Relaxed structures from a DFT study of AlH3Cl adsorbed on Al-terminated Al3Ti(110)

They can include metastable forms and reference structures, such as a clean host or a free molecule. Learned potentials proposed many of the starting structures, and made any amorphous part.

A slab (Al67ClH3Ti18), relaxed in rev-vdW-DF2 with the first 48 atoms held:
89
Lattice="10.842 0 0 -2.7105 12.9145 0 0 0 25" pbc="T T F"
Al 1.355 2.152 6
Al 4.066 2.152 6
Al 6.776 2.152 6
Al 9.487 2.152 6
Al -1.355 6.457 6
Al 1.355 6.457 6
Al 4.066 6.457 6
Al 6.776 6.457 6
Al -1.355 10.762 6
Al 1.355 10.762 6
Al 4.066 10.762 6
Al 6.776 10.762 6
Al 0 0 7.355
Ti 2.711 0 7.355
Al 5.421 0 7.355
Ti 8.132 0 7.355
Ti 0 4.305 7.355
Al 2.71 4.305 7.355
Ti 5.421 4.305 7.355
Al 8.132 4.305 7.355
Al 0 8.61 7.355
Ti 2.711 8.61 7.355
Al 5.421 8.61 7.355
Ti 8.131 8.61 7.355
Al 1.355 2.152 8.71
Al 4.066 2.152 8.71
Al 6.776 2.152 8.71
Al 9.487 2.152 8.71
Al -1.355 6.457 8.71
Al 1.355 6.457 8.71
Al 4.066 6.457 8.71
Al 6.776 6.457 8.71
Al -1.355 10.762 8.71
Al 1.355 10.762 8.71
Al 4.066 10.762 8.71
Al 6.776 10.762 8.71
Ti 0 0 10.066
Al 2.711 0 10.066
Ti 5.421 0 10.066
Al 8.132 0 10.066
Al 0 4.305 10.066
Ti 2.71 4.305 10.066
Al 5.421 4.305 10.066
Ti 8.132 4.305 10.066
Ti 0 8.61 10.066
Al 2.711 8.61 10.066
Ti 5.421 8.61 10.066
Al 8.131 8.61 10.066
Al 4.065 2.15 11.378
Al 6.774 2.139 11.402
Al 1.356 2.158 11.382
Al 9.49 2.151 11.411
Al -1.355 6.457 11.41
Al 1.351 6.463 11.409
Al 4.065 6.46 11.405
Al 6.777 6.455 11.409
Al -1.356 10.761 11.404
Al 1.357 10.765 11.41
Al 4.063 10.759 11.391
Al 6.78 10.77 11.393
Ti 2.716 0.005 12.779
Ti 0.01 4.311 12.768
Ti 5.409 4.308 12.763
Ti 2.696 8.605 12.78
Ti 8.129 8.602 12.785
Al 0.033 0.058 12.875
Al 2.711 4.34 12.94
Ti 5.445 12.911 12.877
Al 5.424 0.02 12.972
Al 8.139 4.296 12.985
Al -0.009 8.608 12.975
Al 5.404 8.567 12.955
Al 1.379 2.189 14.018
Al 4.023 2.171 14.011
Al 4.01 10.691 14.031
Al 6.777 10.684 14.008
Al 9.55 2.228 14.142
Al 6.697 2.254 14.112
Al 4.063 6.444 14.067
Al 6.771 6.444 14.068
Al -1.355 6.452 14.065
Al 1.345 6.452 14.066
Al -1.368 10.783 14.053
Al 1.333 10.76 14.064
H 6.32 12.55 14.473
Al 7.726 0.391 15.604
H 6.678 1.804 15.792
Cl 9.485 1.666 16.48
H 4.553 12.265 16.72

A slab (Al67ClH3Ti18), relaxed in rev-vdW-DF2 with the first 48 atoms held:
89
Lattice="10.842 0 0 -2.7105 12.9145 0 0 0 25" pbc="T T F"
Al 1.355 2.152 6
Al 4.066 2.152 6
Al 6.776 2.152 6
Al 9.487 2.152 6
Al -1.355 6.457 6
Al 1.355 6.457 6
Al 4.066 6.457 6
Al 6.776 6.457 6
Al -1.355 10.762 6
Al 1.355 10.762 6
Al 4.066 10.762 6
Al 6.776 10.762 6
Al 0 0 7.355
Ti 2.711 0 7.355
Al 5.421 0 7.355
Ti 8.132 0 7.355
Ti 0 4.305 7.355
Al 2.71 4.305 7.355
Ti 5.421 4.305 7.355
Al 8.132 4.305 7.355
Al 0 8.61 7.355
Ti 2.711 8.61 7.355
Al 5.421 8.61 7.355
Ti 8.131 8.61 7.355
Al 1.355 2.152 8.71
Al 4.066 2.152 8.71
Al 6.776 2.152 8.71
Al 9.487 2.152 8.71
Al -1.355 6.457 8.71
Al 1.355 6.457 8.71
Al 4.066 6.457 8.71
Al 6.776 6.457 8.71
Al -1.355 10.762 8.71
Al 1.355 10.762 8.71
Al 4.066 10.762 8.71
Al 6.776 10.762 8.71
Ti 0 0 10.066
Al 2.711 0 10.066
Ti 5.421 0 10.066
Al 8.132 0 10.066
Al 0 4.305 10.066
Ti 2.71 4.305 10.066
Al 5.421 4.305 10.066
Ti 8.132 4.305 10.066
Ti 0 8.61 10.066
Al 2.711 8.61 10.066
Ti 5.421 8.61 10.066
Al 8.131 8.61 10.066
Al 1.357 2.157 11.403
Al 4.068 2.151 11.408
Al 6.774 2.156 11.392
Al 9.493 2.154 11.392
Al -1.356 6.456 11.405
Al 1.357 6.452 11.407
Al 4.062 6.454 11.409
Al 6.774 6.459 11.411
Al -1.348 10.746 11.386
Al 1.358 10.762 11.386
Al 4.064 10.77 11.405
Al 6.78 10.765 11.417
Ti 8.16 0.012 12.832
Ti 0 4.304 12.782
Ti 5.411 4.306 12.784
Ti 2.696 8.602 12.762
Ti 8.142 8.598 12.772
Ti 0.003 12.912 12.781
Al -0.001 8.58 12.948
Al -2.668 12.858 12.856
Al 2.705 4.304 12.972
Al 8.112 4.346 12.951
Al 5.417 8.619 12.987
Al 2.713 12.89 12.964
Al 6.746 2.184 14.039
Al 9.485 2.254 14.023
Al -1.332 10.739 14.028
Al 1.314 10.745 14.024
Al 1.348 2.137 14.052
Al 4.058 2.153 14.063
Al 1.356 6.46 14.062
Al 4.058 6.461 14.064
Al 6.769 6.462 14.072
Al 9.481 6.466 14.067
Al 3.971 10.664 14.124
Al 6.848 10.653 14.15
H 9.307 0.312 14.265
Al 5.317 12.393 15.492
H 4.165 11.105 15.821
H 6.611 11.217 15.801
Cl 8.007 0.792 17.184

A slab (Al67ClH3Ti18), relaxed in rev-vdW-DF2 with the first 48 atoms held:
89
Lattice="10.842 0 0 -2.7105 12.9145 0 0 0 25" pbc="T T F"
Al 1.355 2.152 6
Al 4.066 2.152 6
Al 6.776 2.152 6
Al 9.487 2.152 6
Al -1.355 6.457 6
Al 1.355 6.457 6
Al 4.066 6.457 6
Al 6.776 6.457 6
Al -1.355 10.762 6
Al 1.355 10.762 6
Al 4.066 10.762 6
Al 6.776 10.762 6
Al 0 0 7.355
Ti 2.711 0 7.355
Al 5.421 0 7.355
Ti 8.132 0 7.355
Ti 0 4.305 7.355
Al 2.71 4.305 7.355
Ti 5.421 4.305 7.355
Al 8.132 4.305 7.355
Al 0 8.61 7.355
Ti 2.711 8.61 7.355
Al 5.421 8.61 7.355
Ti 8.131 8.61 7.355
Al 1.355 2.152 8.71
Al 4.066 2.152 8.71
Al 6.776 2.152 8.71
Al 9.487 2.152 8.71
Al -1.355 6.457 8.71
Al 1.355 6.457 8.71
Al 4.066 6.457 8.71
Al 6.776 6.457 8.71
Al -1.355 10.762 8.71
Al 1.355 10.762 8.71
Al 4.066 10.762 8.71
Al 6.776 10.762 8.71
Ti 0 0 10.066
Al 2.711 0 10.066
Ti 5.421 0 10.066
Al 8.132 0 10.066
Al 0 4.305 10.066
Ti 2.71 4.305 10.066
Al 5.421 4.305 10.066
Ti 8.132 4.305 10.066
Ti 0 8.61 10.066
Al 2.711 8.61 10.066
Ti 5.421 8.61 10.066
Al 8.131 8.61 10.066
Al 6.778 2.15 11.406
Al 9.491 2.146 11.409
Al 1.354 2.152 11.409
Al 4.065 2.154 11.409
Al 9.481 6.442 11.386
Al 1.351 6.46 11.418
Al 4.068 6.465 11.403
Al 6.775 6.457 11.386
Al -1.358 10.767 11.402
Al 1.35 10.763 11.389
Al 4.068 10.766 11.395
Al 6.774 10.76 11.41
Ti 2.712 0.004 12.784
Ti -0.01 4.293 12.768
Ti 5.436 4.298 12.765
Ti 2.682 8.623 12.831
Ti 8.129 8.607 12.781
Ti 5.431 12.913 12.783
Al 8.134 4.274 12.946
Al -0.041 8.548 12.857
Al 5.442 0.043 12.952
Al 2.712 4.316 12.989
Al 5.419 8.59 12.964
Al -2.705 12.912 12.973
Al 6.818 6.443 14.022
Al 9.464 6.429 14.03
Al 4.1 10.797 14.042
Al 1.36 10.864 14.022
Al 1.358 2.15 14.063
Al 4.07 2.164 14.068
Al 6.78 2.163 14.069
Al 9.496 2.154 14.065
Al 4.159 6.365 14.121
Al -1.347 10.745 14.05
Al 6.786 10.762 14.066
Al 1.283 6.346 14.152
H 1.544 8.932 14.268
Al 2.813 8.09 15.491
H 3.968 6.805 15.821
H 1.522 6.915 15.803
Cl 2.83 9.419 17.171

A slab (Al67ClH3Ti18), relaxed in rev-vdW-DF2 with the first 48 atoms held:
89
Lattice="10.842 0 0 -2.7105 12.9145 0 0 0 25" pbc="T T F"
Al 1.355 2.152 6
Al 4.066 2.152 6
Al 6.776 2.152 6
Al 9.487 2.152 6
Al -1.355 6.457 6
Al 1.355 6.457 6
Al 4.066 6.457 6
Al 6.776 6.457 6
Al -1.355 10.762 6
Al 1.355 10.762 6
Al 4.066 10.762 6
Al 6.776 10.762 6
Al 0 0 7.355
Ti 2.711 0 7.355
Al 5.421 0 7.355
Ti 8.132 0 7.355
Ti 0 4.305 7.355
Al 2.71 4.305 7.355
Ti 5.421 4.305 7.355
Al 8.132 4.305 7.355
Al 0 8.61 7.355
Ti 2.711 8.61 7.355
Al 5.421 8.61 7.355
Ti 8.131 8.61 7.355
Al 1.355 2.152 8.71
Al 4.066 2.152 8.71
Al 6.776 2.152 8.71
Al 9.487 2.152 8.71
Al -1.355 6.457 8.71
Al 1.355 6.457 8.71
Al 4.066 6.457 8.71
Al 6.776 6.457 8.71
Al -1.355 10.762 8.71
Al 1.355 10.762 8.71
Al 4.066 10.762 8.71
Al 6.776 10.762 8.71
Ti 0 0 10.066
Al 2.711 0 10.066
Ti 5.421 0 10.066
Al 8.132 0 10.066
Al 0 4.305 10.066
Ti 2.71 4.305 10.066
Al 5.421 4.305 10.066
Ti 8.132 4.305 10.066
Ti 0 8.61 10.066
Al 2.711 8.61 10.066
Ti 5.421 8.61 10.066
Al 8.131 8.61 10.066
Al 1.343 2.149 11.384
Al 9.477 2.142 11.425
Al 4.049 2.175 11.404
Al 6.763 2.16 11.387
Al -1.349 6.46 11.415
Al 1.357 6.454 11.412
Al 4.065 6.455 11.409
Al 6.782 6.457 11.418
Al -1.36 10.762 11.384
Al 1.346 10.75 11.401
Al 4.055 10.752 11.38
Al 6.77 10.772 11.424
Ti 2.699 0 12.782
Al 5.351 0.046 12.828
Ti 0.005 4.287 12.795
Ti 5.417 4.316 12.782
Ti 2.707 8.611 12.781
Ti 8.142 8.627 12.793
Ti 5.351 12.904 12.759
Al 10.816 -0.001 12.905
Al 2.712 4.321 12.963
Al 8.133 4.322 13.001
Al 0.005 8.598 12.964
Al 5.439 8.568 12.971
Al 1.388 2.159 14.025
Al 6.753 2.204 14.019
Al 4.059 10.665 14.017
Al -1.325 10.758 14.025
Al 4.074 2.152 14.064
Al -1.357 6.465 14.075
Al 1.351 6.453 14.07
Al 4.065 6.452 14.072
Al 6.784 6.461 14.083
Al 1.359 10.775 14.053
H 4.059 12.571 14.056
Al 9.512 2.167 14.179
Al 6.81 10.736 14.181
Al 8.597 0.011 15.421
H 9.614 1.391 15.807
H 6.887 11.522 15.797
Cl 4.406 12.875 16.987

A slab (Al67ClH3Ti18), relaxed in rev-vdW-DF2 with the first 48 atoms held:
89
Lattice="10.842 0 0 -2.7105 12.9145 0 0 0 25" pbc="T T F"
Al 1.355 2.152 6
Al 4.066 2.152 6
Al 6.776 2.152 6
Al 9.487 2.152 6
Al -1.355 6.457 6
Al 1.355 6.457 6
Al 4.066 6.457 6
Al 6.776 6.457 6
Al -1.355 10.762 6
Al 1.355 10.762 6
Al 4.066 10.762 6
Al 6.776 10.762 6
Al 0 0 7.355
Ti 2.711 0 7.355
Al 5.421 0 7.355
Ti 8.132 0 7.355
Ti 0 4.305 7.355
Al 2.71 4.305 7.355
Ti 5.421 4.305 7.355
Al 8.132 4.305 7.355
Al 0 8.61 7.355
Ti 2.711 8.61 7.355
Al 5.421 8.61 7.355
Ti 8.131 8.61 7.355
Al 1.355 2.152 8.71
Al 4.066 2.152 8.71
Al 6.776 2.152 8.71
Al 9.487 2.152 8.71
Al -1.355 6.457 8.71
Al 1.355 6.457 8.71
Al 4.066 6.457 8.71
Al 6.776 6.457 8.71
Al -1.355 10.762 8.71
Al 1.355 10.762 8.71
Al 4.066 10.762 8.71
Al 6.776 10.762 8.71
Ti 0 0 10.066
Al 2.711 0 10.066
Ti 5.421 0 10.066
Al 8.132 0 10.066
Al 0 4.305 10.066
Ti 2.71 4.305 10.066
Al 5.421 4.305 10.066
Ti 8.132 4.305 10.066
Ti 0 8.61 10.066
Al 2.711 8.61 10.066
Ti 5.421 8.61 10.066
Al 8.131 8.61 10.066
Al 1.356 2.15 11.379
Al 9.49 2.139 11.402
Al 4.064 2.159 11.381
Al 6.774 2.15 11.409
Al -1.351 6.459 11.408
Al 1.354 6.462 11.407
Al 4.066 6.458 11.407
Al 6.778 6.454 11.412
Al -1.356 10.765 11.408
Al 1.357 10.761 11.405
Al 4.062 10.77 11.395
Al 6.779 10.76 11.389
Ti 2.704 0.004 12.78
Ti 0.011 4.31 12.759
Ti 5.41 4.309 12.771
Ti 2.712 8.607 12.783
Ti 8.145 8.6 12.782
Al 5.386 0.054 12.873
Al 2.709 4.339 12.942
Ti 5.397 12.911 12.878
Al -0.004 0.022 12.973
Al 8.125 4.296 12.983
Al 0.009 8.607 12.974
Al 5.436 8.567 12.957
Al 1.397 2.174 14.013
Al 4.039 2.185 14.015
Al 4.063 10.685 14.009
Al 6.83 10.691 14.028
Al 6.712 2.226 14.139
Al 9.566 2.258 14.112
Al -1.347 6.448 14.063
Al 4.072 6.446 14.068
Al 6.779 6.445 14.072
Al 1.354 6.451 14.063
Al -1.335 10.758 14.063
Al 1.367 10.781 14.055
H 4.54 12.544 14.482
Al 8.536 0.392 15.606
H 9.586 1.803 15.793
Cl 6.78 1.664 16.481
H 6.288 12.253 16.709

A slab (Al67ClH3Ti18), relaxed in rev-vdW-DF2 with the first 48 atoms held:
89
Lattice="10.842 0 0 -2.7105 12.9145 0 0 0 25" pbc="T T F"
Al 1.355 2.152 6
Al 4.066 2.152 6
Al 6.776 2.152 6
Al 9.487 2.152 6
Al -1.355 6.457 6
Al 1.355 6.457 6
Al 4.066 6.457 6
Al 6.776 6.457 6
Al -1.355 10.762 6
Al 1.355 10.762 6
Al 4.066 10.762 6
Al 6.776 10.762 6
Al 0 0 7.355
Ti 2.711 0 7.355
Al 5.421 0 7.355
Ti 8.132 0 7.355
Ti 0 4.305 7.355
Al 2.71 4.305 7.355
Ti 5.421 4.305 7.355
Al 8.132 4.305 7.355
Al 0 8.61 7.355
Ti 2.711 8.61 7.355
Al 5.421 8.61 7.355
Ti 8.131 8.61 7.355
Al 1.355 2.152 8.71
Al 4.066 2.152 8.71
Al 6.776 2.152 8.71
Al 9.487 2.152 8.71
Al -1.355 6.457 8.71
Al 1.355 6.457 8.71
Al 4.066 6.457 8.71
Al 6.776 6.457 8.71
Al -1.355 10.762 8.71
Al 1.355 10.762 8.71
Al 4.066 10.762 8.71
Al 6.776 10.762 8.71
Ti 0 0 10.066
Al 2.711 0 10.066
Ti 5.421 0 10.066
Al 8.132 0 10.066
Al 0 4.305 10.066
Ti 2.71 4.305 10.066
Al 5.421 4.305 10.066
Ti 8.132 4.305 10.066
Ti 0 8.61 10.066
Al 2.711 8.61 10.066
Ti 5.421 8.61 10.066
Al 8.131 8.61 10.066
Al 6.774 2.144 11.426
Al 1.359 2.16 11.384
Al 4.061 2.158 11.384
Al 9.493 2.152 11.404
Al 1.356 6.458 11.414
Al 4.067 6.463 11.414
Al 6.776 6.456 11.416
Al 9.486 6.451 11.414
Al -1.352 10.753 11.389
Al 1.35 10.758 11.386
Al 4.062 10.765 11.41
Al 6.777 10.769 11.426
Ti 8.139 0.004 12.654
Ti 2.703 0.001 12.753
Ti 0.003 4.286 12.792
Ti 5.416 4.288 12.8
Ti 2.7 8.632 12.796
Ti 8.133 8.619 12.791
Al 5.409 0 12.861
Al -2.707 12.913 12.901
Al 2.712 4.326 12.964
Al -0.007 8.593 12.969
Al 8.128 4.222 13.088
Al 5.42 8.699 13.084
Al 4.043 2.146 14.026
Al 1.375 2.153 14.022
Al -1.35 10.769 14.033
Al 1.317 10.77 14.028
Al 9.524 2.084 14.146
Al 9.475 6.448 14.066
Al 1.349 6.46 14.072
Al 4.068 6.466 14.066
Al 6.771 6.461 14.062
Al 6.741 2.018 14.187
Al 4.001 10.847 14.157
Al 6.799 10.848 14.187
Al 5.34 12.828 15.374
H 6.793 1.204 15.75
H 6.532 11.457 15.793
H 4.153 11.596 15.811
Cl 9.504 1.364 16.496
